Relaxed structures from a DFT study of interstitial H near the interface of amorphous HfO2 on amorphous SiO2

They can include metastable forms and reference structures, such as a clean host or a free molecule. Learned potentials proposed many of the starting structures, and made any amorphous part.

A periodic cell (HHf80O300Si70, charge -1), relaxed in HSE06:
451
Lattice="11 11 0 -11 11 0 0 0 24.3671" pbc="T T T"
O -3.858 3.97 0.042
Hf -2.948 7.423 0.039
Si -2.495 13.519 0.051
Hf 3.361 10.774 0.241
Si 7.926 13.507 0.162
Hf -2.96 18.458 0.165
Hf -7.433 10.803 0.32
O -3.339 12.201 0.412
O 0.972 8.606 0.494
O 1.543 14.081 0.475
O 1.184 3.314 0.554
O 0.652 19.861 0.583
O 6.901 12.444 0.884
O -1.729 2.905 1.005
Hf 4.327 7.61 0.961
Hf -0.371 4.68 1.092
Hf -6.497 7.452 1.068
O 6.203 8.07 1.141
O -1.337 13.918 1.145
O -2.067 5.98 1.174
Hf -0.081 10.213 1.164
O -1.923 8.883 1.263
O 1.584 11.354 1.267
Hf 0.182 15.459 1.306
O -1.997 19.934 1.331
O -4.574 6.796 1.418
Hf 7.248 10.198 1.435
Hf -3.38 10.468 1.453
Hf -0.216 21.512 1.498
O -9.123 11.059 1.594
O -6.548 9.478 1.788
O 3.473 9.321 1.897
O 8.898 11.324 1.905
O 3.946 11.928 1.894
O -2.537 17.393 1.933
O -6.894 11.965 2.033
O -1.575 11.29 2.067
Hf -8.742 13.121 2.095
Hf 2.273 13.157 2.245
O 0.662 5.908 2.297
H -8.711 9.015 2.338
O 0.432 17.158 2.352
Hf -3.459 5.233 2.524
O 3.402 6.744 2.542
O 3.383 17.781 2.528
O 4.13 14.322 2.561
O -6.991 14.463 2.595
O 0.077 1.373 2.784
O -4.611 11.314 2.756
Hf 5.662 12.984 2.774
O 0.174 9.063 2.908
O -3.552 14.024 2.905
O 7.286 14.194 2.863
O 1.699 15.093 2.859
Hf -1.824 2.053 3.045
O 5.821 10.843 2.954
Hf -5.415 13.126 2.972
O -1.34 4.286 3.054
O -0.043 20.152 3.08
O 7.463 9.109 3.201
O -3.479 9.217 3.158
O 0.381 12.925 3.206
Hf -1.674 13.006 3.202
Hf -1.827 19.11 3.238
Hf 1.585 7.597 3.275
Hf -7.733 10.294 3.326
O -1.196 15.218 3.29
Hf -3.137 16.037 3.321
Hf 1.456 18.698 3.313
O 1.354 3.462 3.395
Hf -1.723 8.285 3.367
Hf 3.721 10.479 3.54
O -5.212 5.383 3.595
Hf 3.775 16.039 3.649
Hf 3.914 5.145 3.744
O -5.09 16.405 3.713
O -2.888 6.588 3.937
O -8.485 12.11 3.969
O 2.559 12.067 4.053
Hf 0.207 4.977 4.278
O 8.101 11.686 4.309
O -0.22 7.096 4.403
O -2.676 11.592 4.367
Hf 0.291 16.102 4.401
O 2.719 8.799 4.483
O -2.789 17.662 4.544
O -0.251 18.146 4.511
O 2.067 5.993 4.63
O -8.463 8.804 4.667
Hf -4.387 10.233 4.677
O 5.317 12.761 4.699
O 2.099 17.049 4.695
Hf 6.713 10.016 4.833
O -6.393 10.189 4.821
O -5.543 12.765 4.848
Hf 1.058 2.042 4.994
O -1.076 2.461 5.066
O 4.715 10.147 5.214
Hf 1.042 12.853 5.205
O -4.884 8.295 5.344
O -1.795 9.001 5.26
O 9.007 9.111 5.276
O -1.051 13.297 5.297
O 3.757 3.878 5.355
Hf -4.483 6.267 5.393
O 3.821 14.938 5.356
O 6.082 8.123 5.485
O -3.404 15.388 5.513
O 4.453 17.38 5.543
O 0.196 0.221 5.605
O 4.392 6.285 5.602
O 1.254 14.823 5.623
O 1.145 3.922 5.824
O -3.661 4.46 5.806
O 0.224 11.087 5.827
Hf -4.528 17.183 5.811
O -0.975 5.324 5.979
Hf 9.133 11.369 6.001
Hf -6.861 8.45 6.066
O -0.879 16.326 6.121
Hf 4.073 8.378 6.154
Hf -1.882 11.331 6.163
Hf -1.34 18.405 6.222
Hf -1.186 7.324 6.276
Hf -6.668 13.233 6.433
Hf 4.43 13.261 6.405
Hf -2.081 3.669 6.55
Hf 2.627 5.159 6.598
O -3.803 10.698 6.595
Hf -1.938 14.629 6.643
Hf 2.753 16.23 6.601
O 7.256 10.674 6.679
O -8.688 12.664 6.655
O 2.424 12.651 6.731
O -3.03 6.849 6.966
O 8.354 12.833 7.125
O 0.37 19.105 7.109
Hf 0.805 21.127 7.127
O 0.453 8.02 7.167
O -2.684 12.835 7.227
O -3.041 17.787 7.163
O -8.262 9.737 7.345
O 2.724 9.74 7.398
Hf 0.761 10.041 7.425
O 3.092 7.021 7.471
O -6.183 11.537 7.499
O 4.851 11.565 7.549
O 3.156 18.064 7.455
O 9.791 10.344 7.697
O -5.173 13.885 7.657
O 5.878 13.865 7.699
O -1.299 10.26 7.84
O 5.032 8.727 7.925
O -5.962 8.78 7.873
O 3.349 3.691 7.967
O 0.021 14.105 7.98
O 3.388 14.726 7.968
O 1.227 16.555 7.999
O -0.018 3.035 8.094
O 1.181 5.509 8.057
O -5.226 16.758 8.124
O -5.281 5.769 8.204
Hf -4.32 11.975 8.222
Hf 6.753 11.966 8.215
O -2.219 4.27 8.49
Hf 1.761 2.239 8.561
Hf 1.823 13.268 8.589
O -2.238 15.234 8.555
O -10.126 11.426 8.661
Hf 1.621 18.473 8.736
Hf -3.291 6.041 8.84
Hf 1.66 7.383 8.848
O 0.773 11.527 8.783
Hf -7.046 10.326 8.945
Hf 4.015 10.352 8.966
Hf -3.249 17.026 9.026
O -1.267 6.524 9.227
Hf -0.195 15.671 9.239
Hf -0.243 4.629 9.272
Hf -6.139 7.375 9.297
Hf -5.949 15.015 9.274
Hf 5.078 15.035 9.306
O -1.267 17.497 9.31
Hf 4.858 7.373 9.383
O -7.688 12.268 9.519
O 0.413 8.944 9.574
O 6.081 10.44 9.582
O -4.951 10.454 9.585
O 8.393 12.124 9.626
O 3.3 12.271 9.558
O 0.374 19.961 9.586
O -7.867 8.503 9.658
O 3.161 8.497 9.703
Hf 10.075 10.798 9.674
O -2.634 12.122 9.672
O -4.09 7.609 9.771
Hf -1.011 10.854 9.805
O 6.883 7.586 9.867
O 3.723 5.797 9.955
O 3.764 16.806 9.964
O -5.073 13.204 10.075
O -4.123 4.619 10.188
O 5.922 13.204 10.151
O -4.186 15.622 10.243
O 1.355 3.546 10.334
O 1.358 14.573 10.277
O 1.015 6.255 10.527
O 1.035 17.316 10.472
O 9.022 9.283 10.621
Hf -3.059 13.919 10.592
Hf 7.941 13.905 10.588
O -1.973 9.265 10.679
O -1.191 3.687 10.925
Hf -0.644 7.668 10.886
O -1.184 14.713 10.893
Hf -0.596 18.713 10.906
Hf -3.997 9.336 10.977
Hf 7.031 9.369 10.998
O -7.044 14.639 11.043
O -0.179 0.919 11.077
O 3.94 14.646 11.06
O -0.272 11.923 11.238
O -5.906 8.324 11.277
O 5.098 8.346 11.336
O -7.136 10.571 11.287
O 3.914 10.607 11.304
Hf -6.816 12.652 11.393
Hf 4.219 12.681 11.448
Hf 2.573 16.111 11.449
Hf 2.547 5.051 11.485
Hf 0.242 2.591 11.918
O -2.044 6.601 11.881
Hf 0.255 13.649 11.9
O -1.992 17.689 11.983
Si -6.831 9.289 12.212
Si 4.165 9.325 12.249
O -3.68 10.863 12.165
O 7.294 10.892 12.18
O -8.645 12.878 12.34
O 2.339 12.871 12.365
O -3.174 13.412 12.449
O 7.86 13.422 12.459
O 0.306 7.851 12.589
O 0.345 19.092 12.569
O -5.588 12.535 12.913
O 1.013 15.432 12.893
O 1.006 4.308 13.026
O 3.472 5.912 13.023
O -3.75 8.165 12.963
O 7.252 8.248 13.008
O 2.882 8.739 13.028
Si -4.025 12.159 13.05
O 5.441 12.578 12.988
O 3.479 16.911 13.014
O -8.05 8.672 13.069
Si 7.007 12.188 13.085
Si -2.636 6.992 13.3
O -5.776 9.708 13.405
Si -2.575 18.153 13.386
O 5.184 9.755 13.469
O 0.33 1.847 13.794
Si -9.126 12.43 13.849
Si 1.775 12.405 13.844
O 0.306 13.042 13.799
O 1.67 10.822 13.928
O -8.892 10.877 14.049
O -3.325 5.773 14.097
Si 0.014 7.549 14.135
Si -4.828 8.636 14.139
Si 0.072 18.758 14.109
Si 6.163 8.7 14.183
O -1.329 15.249 14.243
O -1.371 4.106 14.333
O -1.591 7.712 14.312
Si 0.26 15.681 14.34
O -3.241 16.982 14.266
O -1.524 18.953 14.334
Si 4.332 6.06 14.372
O -5.618 7.271 14.415
O 5.348 7.343 14.447
Si -8.614 9.364 14.435
Si 2.177 9.378 14.356
Si 4.32 17.026 14.373
Si 0.223 4.517 14.477
O 0.422 17.261 14.547
O -3.601 11.887 14.589
O 7.537 11.89 14.588
O 5.018 15.577 14.615
O -5.872 15.656 14.579
O 0.397 6.098 14.696
O 2.805 12.958 14.934
O -8.189 13.214 14.889
O 0.92 8.585 14.963
O 1.02 19.718 14.985
Si -2.648 4.727 15.139
Si -2.53 15.842 15.171
O -3.948 9.347 15.291
O 7.076 9.393 15.327
O 3.265 9.47 15.533
O -7.518 9.297 15.623
Si -3.341 10.813 15.742
O 7.177 14.771 15.742
O -3.709 14.871 15.742
O 0.835 15.021 15.685
O 3.483 17.308 15.746
O 3.48 6.268 15.753
Si 7.771 10.834 15.764
O 0.684 3.827 15.864
Si -5.328 14.945 15.932
Si 5.564 14.878 15.977
O -1.767 10.86 16.173
O -5.991 13.491 16.218
O 9.325 10.837 16.277
O 4.918 13.424 16.308
O -2.001 5.503 16.394
Si -7.537 13.032 16.351
Si 3.373 12.958 16.442
O -1.743 16.485 16.431
O 0.317 12.551 16.617
O 0.411 1.359 16.925
O -7.777 11.54 16.877
Si 0.902 14.048 16.957
Si -7.574 9.97 17.094
Si 3.381 9.971 17.054
O -4.148 11.213 17.078
O 7.006 11.294 17.101
O 3.058 11.541 17.138
Si 0.956 2.896 17.152
Si 4.206 6.166 17.202
O -5.865 15.834 17.193
O 5.048 15.811 17.218
Si 4.223 17.219 17.19
Si -0.895 11.684 17.269
O 2.479 13.985 17.316
O 2.565 2.928 17.363
O -5.615 7.324 17.429
O 5.228 7.376 17.522
O 4.897 9.887 17.477
Si 10.098 11.582 17.508
O -6.227 9.863 17.921
Si -2.064 5.687 17.985
O 2.517 9.014 18.012
O -8.648 9.142 17.971
O -1.813 12.795 18.029
Si -2.107 16.711 17.985
O -3.444 17.543 18.03
Si 6.233 10.37 18.149
O 9.232 12.755 18.24
Si -4.768 10.36 18.282
O 0.088 14.577 18.254
O 3.107 17.541 18.313
O 3.091 6.36 18.353
O -3.35 6.5 18.408
O -0.302 10.665 18.388
O 0.243 3.408 18.518
O -0.75 6.487 18.451
O 7.024 9.015 18.55
Si -4.545 7.501 18.631
Si 6.441 7.51 18.579
O -3.941 9.001 18.576
O -2.42 15.275 18.642
O -2.215 4.27 18.724
O 10.431 10.536 18.711
O -0.953 17.487 18.764
Si -1.345 14.104 18.853
Si 2.551 18.909 19.015
Si -1.244 3.048 19.069
Si 2.681 7.78 19.052
O 5.976 11.218 19.476
O -4.824 11.25 19.618
O 1.278 7.525 19.728
O 1.161 18.584 19.684
Si -0.279 7.219 19.801
Si -0.825 10.242 19.867
O -1.006 8.652 19.988
O -2.25 10.938 20.047
O -5.181 7.142 20.07
O 6.02 7.068 20.08
Si -0.332 18.198 20.063
O 3.726 8.241 20.206
O -7.447 8.388 20.195
Si 9.934 10.192 20.228
O -1.278 13.858 20.446
O -1.101 19.586 20.414
O 8.438 10.756 20.464
O -1.296 2.809 20.681
Si -3.643 11.333 20.709
Si 7.02 11.499 20.66
O 7.22 13.087 20.72
O 0.161 10.824 21.012
O -0.567 6.249 21.062
Si -6.385 7.541 21.068
Si 4.841 7.487 21.112
O -3.604 12.846 21.223
O -0.347 17.166 21.312
O -0.075 21.883 21.316
Si -2.648 2.838 21.584
Si -2.425 13.891 21.578
O 3.86 17.241 21.646
O 4.128 6.2 21.77
O -3.154 15.312 21.806
O -3.135 4.335 21.881
O -3.877 10.269 21.886
O 6.312 11.001 22.005
O 5.478 8.51 22.204
O -5.786 8.471 22.251
O 1.194 1.892 22.544
O 1.123 7.512 22.511
Si 0.557 11.252 22.511
O 1.115 12.781 22.515
Si -0.289 6.645 22.613
O 5.299 15.311 22.614
Si -10.425 11.381 22.712
O 2.734 15.014 22.708
O 2.762 4.09 22.849
O -5.628 15.165 22.826
Si 3.919 16.138 22.838
O 1.212 18.549 22.786
Si -4.987 9.717 22.886
O 1.839 10.224 22.926
Si -0.096 17.551 22.88
Si -4.214 4.781 23.001
Si 4.052 5.095 22.969
Si 6.146 9.758 22.985
O 8.426 13.091 23.03
O -1.757 13.433 22.974
O -1.471 7.594 23.132
O -9.156 10.315 23.056
Si -4.103 15.638 23.09
O -4.067 6.349 23.169
O -5.967 10.865 23.388
Si 2.206 13.635 23.378
O -1.394 18.301 23.401
Si 1.742 8.62 23.462
O -4.053 17.177 23.471
Si 2.034 2.837 23.571
O -0.14 5.393 23.615
O 7.533 9.386 23.73
O -0.499 10.883 23.655
O 3.359 12.576 23.738
Si 1.652 19.766 23.735
O 3.317 8.579 23.816
O 0.149 16.308 23.905
O 10.649 11.298 23.999
O -7.794 8.672 24.217
O -4.178 9.189 24.237
O 3.955 16.93 24.244
O 5.313 10.309 24.281
O 4.052 5.896 24.36
O -7.95 12.848 24.363
O -3.528 14.78 24.357
